Relaxed structures: Fm-3m CaF2(110) on Pnma Ca3AsN(100)

3 cells of CaF2(110) on 1 of Ca3AsN(100), with [1-1-2] along [001]; the film is strained by +1.0% and +0.8% in the plane and −0.8% along its normal. The learned potential PET-MAD placed the film on the substrate, for up to three pairs of terminations. DFT then relaxed up to 6 Å on each side of the interface, with the rest of the substrate held and the rest of the film rigid, and the same atoms of each slab alone.

The strained slab of Fm-3m CaF2(110) alone (30 Ca and 60 F atoms), relaxed in r2SCAN+rVV10:
90
Lattice="6.6993 0 0 0 9.4959 0 0 0 30.24" pbc="T T F"
F 2.284 1.663 6.563
F 4.394 3.155 6.564
F 0.051 4.828 6.563
F 2.16 6.32 6.564
F 4.517 7.993 6.563
F 6.627 9.485 6.564
Ca 4.455 0.826 6.727
Ca 2.222 3.991 6.727
Ca 6.688 7.156 6.727
Ca 1.105 0.826 8.39
Ca 5.571 3.992 8.39
Ca 3.338 7.157 8.39
F 3.328 0.027 8.491
F 5.583 1.626 8.491
F 1.095 3.192 8.491
F 3.349 4.791 8.491
F 5.561 6.357 8.491
F 1.116 7.957 8.491
F 6.684 0.033 10.36
Ca 4.455 0.827 10.394
F 2.226 1.623 10.36
F 4.451 3.198 10.36
Ca 2.221 3.993 10.394
F 6.692 4.788 10.36
F 2.218 6.363 10.36
Ca 6.688 7.158 10.394
F 4.459 7.953 10.36
F 3.332 0.032 12.267
Ca 1.104 0.829 12.268
F 5.576 1.624 12.267
F 1.099 3.197 12.267
Ca 5.57 3.994 12.268
F 3.343 4.789 12.267
F 5.565 6.363 12.267
Ca 3.337 7.159 12.268
F 1.11 7.954 12.267
F 6.682 0.032 14.17
Ca 4.453 0.829 14.171
F 2.227 1.624 14.17
F 4.449 3.197 14.17
Ca 2.22 3.994 14.171
F 6.693 4.789 14.17
F 2.215 6.363 14.17
Ca 6.686 7.159 14.171
F 4.46 7.954 14.17
F 3.332 0.032 16.073
Ca 1.104 0.829 16.074
F 5.576 1.624 16.073
F 1.099 3.197 16.073
Ca 5.57 3.994 16.074
F 3.343 4.789 16.073
F 5.565 6.363 16.073
Ca 3.337 7.159 16.074
F 1.11 7.954 16.073
F 6.682 0.032 17.976
Ca 4.453 0.829 17.977
F 2.227 1.624 17.976
F 4.449 3.197 17.976
Ca 2.22 3.994 17.977
F 6.693 4.789 17.976
F 2.215 6.363 17.976
Ca 6.686 7.159 17.977
F 4.46 7.954 17.976
F 3.337 0.035 19.89
Ca 1.106 0.829 19.852
F 5.578 1.624 19.889
F 1.104 3.2 19.89
Ca 5.572 3.994 19.852
F 3.345 4.789 19.889
F 5.57 6.365 19.89
Ca 3.339 7.16 19.852
F 1.112 7.954 19.889
F 6.678 0.028 21.758
F 2.236 1.628 21.755
F 4.445 3.193 21.758
F 0.003 4.793 21.755
F 2.212 6.358 21.758
F 4.47 7.959 21.755
Ca 4.456 0.83 21.863
Ca 2.223 3.995 21.863
Ca 6.69 7.16 21.863
Ca 1.11 0.83 23.514
Ca 5.576 3.995 23.514
Ca 3.343 7.161 23.514
F 5.646 1.67 23.697
F 1.047 3.156 23.697
F 3.413 4.835 23.697
F 5.513 6.322 23.697
F 1.179 8.001 23.697
F 3.28 9.487 23.697

The interface (14 As, 72 Ca, 60 F and 14 N atoms), relaxed in r2SCAN+rVV10:
160
Lattice="6.6993 0 0 0 9.4959 0 0 0 56" pbc="T T F"
Ca 1.332 4.791 7.366
Ca 1.332 9.459 7.364
N 3.221 4.778 8.521
Ca 3.675 7.122 8.477
N 3.221 9.465 8.52
Ca 3.407 2.374 8.558
As 0.198 2.375 8.661
As 0.127 7.126 8.736
Ca 5.29 0.105 9.871
Ca 5.29 4.642 9.872
Ca 1.936 4.881 10.482
Ca 1.935 9.361 10.48
Ca 0.187 2.374 11.847
As 3.398 2.375 11.778
Ca 6.471 7.122 11.848
N 6.686 4.754 11.857
N 6.686 9.49 11.857
As 3.365 7.123 11.972
Ca 4.825 0.17 13.306
Ca 4.825 4.578 13.306
Ca 1.475 4.918 13.705
Ca 1.475 9.326 13.705
As 6.693 2.374 15.092
Ca 3.583 7.122 15.149
N 3.35 0 15.178
Ca 3.116 2.374 15.208
N 3.35 4.748 15.178
As 0.006 7.122 15.264
Ca 5.224 0.17 16.651
Ca 5.224 4.578 16.651
Ca 1.874 4.918 17.05
Ca 1.874 9.326 17.05
As 3.356 2.374 18.438
N 0 0 18.523
N 0 4.748 18.523
Ca 6.466 7.122 18.494
Ca 0.234 2.374 18.553
As 3.343 7.122 18.609
Ca 4.825 0.17 19.996
Ca 4.825 4.578 19.996
Ca 1.475 4.918 20.395
Ca 1.475 9.326 20.395
As 6.693 2.374 21.783
Ca 3.583 7.122 21.839
N 3.35 0 21.868
Ca 3.116 2.374 21.898
N 3.35 4.748 21.868
As 0.006 7.122 21.954
Ca 5.224 0.17 23.342
Ca 5.224 4.578 23.342
Ca 1.874 4.918 23.741
Ca 1.874 9.326 23.741
As 3.321 2.329 25.1
Ca 0.223 2.373 25.222
N 0.009 4.747 25.202
Ca 6.504 7.136 25.235
N 0 0.01 25.253
As 3.314 7.147 25.319
Ca 4.717 4.58 26.506
Ca 4.818 0.162 26.71
Ca 1.521 4.894 27.078
Ca 1.542 9.432 27.145
As 6.626 2.367 28.299
As 0.043 7.179 28.423
N 3.537 4.739 28.502
N 3.462 0.05 28.927
Ca 2.964 2.503 28.856
Ca 3.259 7.09 28.869
Ca 5.591 4.829 29.394
Ca 5.679 0.078 29.739
Ca 2.676 0.127 31.235
F 2.832 2.52 31.267
F 2.726 7.279 31.258
F 0.342 4.192 31.484
F 4.993 5.619 31.46
Ca 0.569 6.554 31.502
F 0.442 8.882 31.464
F 4.919 0.966 31.648
Ca 4.969 3.207 31.75
Ca 1.621 3.308 33.242
F 1.634 0.966 33.288
F 1.675 5.703 33.318
Ca 3.862 6.496 33.276
F 3.841 8.79 33.312
Ca 6.105 0.114 33.412
F 3.822 4.083 33.409
F 6.107 7.263 33.355
F 6.134 2.488 33.473
Ca 2.745 0.143 35.206
F 2.74 2.507 35.235
F 0.523 4.121 35.229
F 4.982 5.679 35.231
F 2.741 7.26 35.24
F 4.957 0.925 35.261
Ca 4.97 3.319 35.307
Ca 0.525 6.456 35.254
F 0.531 8.838 35.257
Ca 6.093 0.142 37.145
F 1.622 0.938 37.144
F 6.099 2.512 37.144
Ca 1.627 3.307 37.145
F 3.855 4.104 37.144
F 1.633 5.677 37.144
Ca 3.86 6.472 37.145
F 6.088 7.269 37.144
F 3.866 8.842 37.144
Ca 2.743 0.142 39.048
F 4.972 0.938 39.047
F 2.75 2.512 39.047
Ca 4.977 3.307 39.048
F 0.506 4.104 39.047
F 4.983 5.677 39.047
Ca 0.51 6.472 39.048
F 2.739 7.269 39.047
F 0.517 8.842 39.047
F 1.622 0.938 40.95
F 3.855 4.104 40.95
F 6.088 7.269 40.95
Ca 6.093 0.142 40.951
F 6.099 2.512 40.95
Ca 1.627 3.307 40.951
F 1.633 5.677 40.95
Ca 3.86 6.472 40.951
F 3.866 8.842 40.95
Ca 2.743 0.142 42.854
F 4.972 0.938 42.853
F 2.75 2.512 42.853
Ca 4.977 3.307 42.854
F 0.506 4.104 42.853
F 4.983 5.677 42.853
Ca 0.51 6.472 42.854
F 2.739 7.269 42.853
F 0.517 8.842 42.853
Ca 6.095 0.141 44.729
Ca 1.629 3.307 44.729
Ca 3.862 6.472 44.729
F 1.627 0.935 44.767
F 6.101 2.512 44.766
F 3.86 4.101 44.767
F 1.635 5.677 44.766
F 6.093 7.266 44.767
F 3.868 8.842 44.766
F 4.968 0.943 46.635
F 2.76 2.508 46.633
F 0.501 4.108 46.635
F 4.993 5.673 46.633
F 2.735 7.273 46.635
F 0.526 8.838 46.633
Ca 2.747 0.14 46.74
Ca 4.98 3.306 46.74
Ca 0.513 6.471 46.74
Ca 6.099 0.14 48.391
Ca 1.633 3.305 48.391
Ca 3.866 6.471 48.391
F 1.57 0.979 48.574
F 6.169 2.466 48.574
F 3.803 4.145 48.574
F 1.702 5.631 48.574
F 6.036 7.31 48.574
F 3.936 8.796 48.574
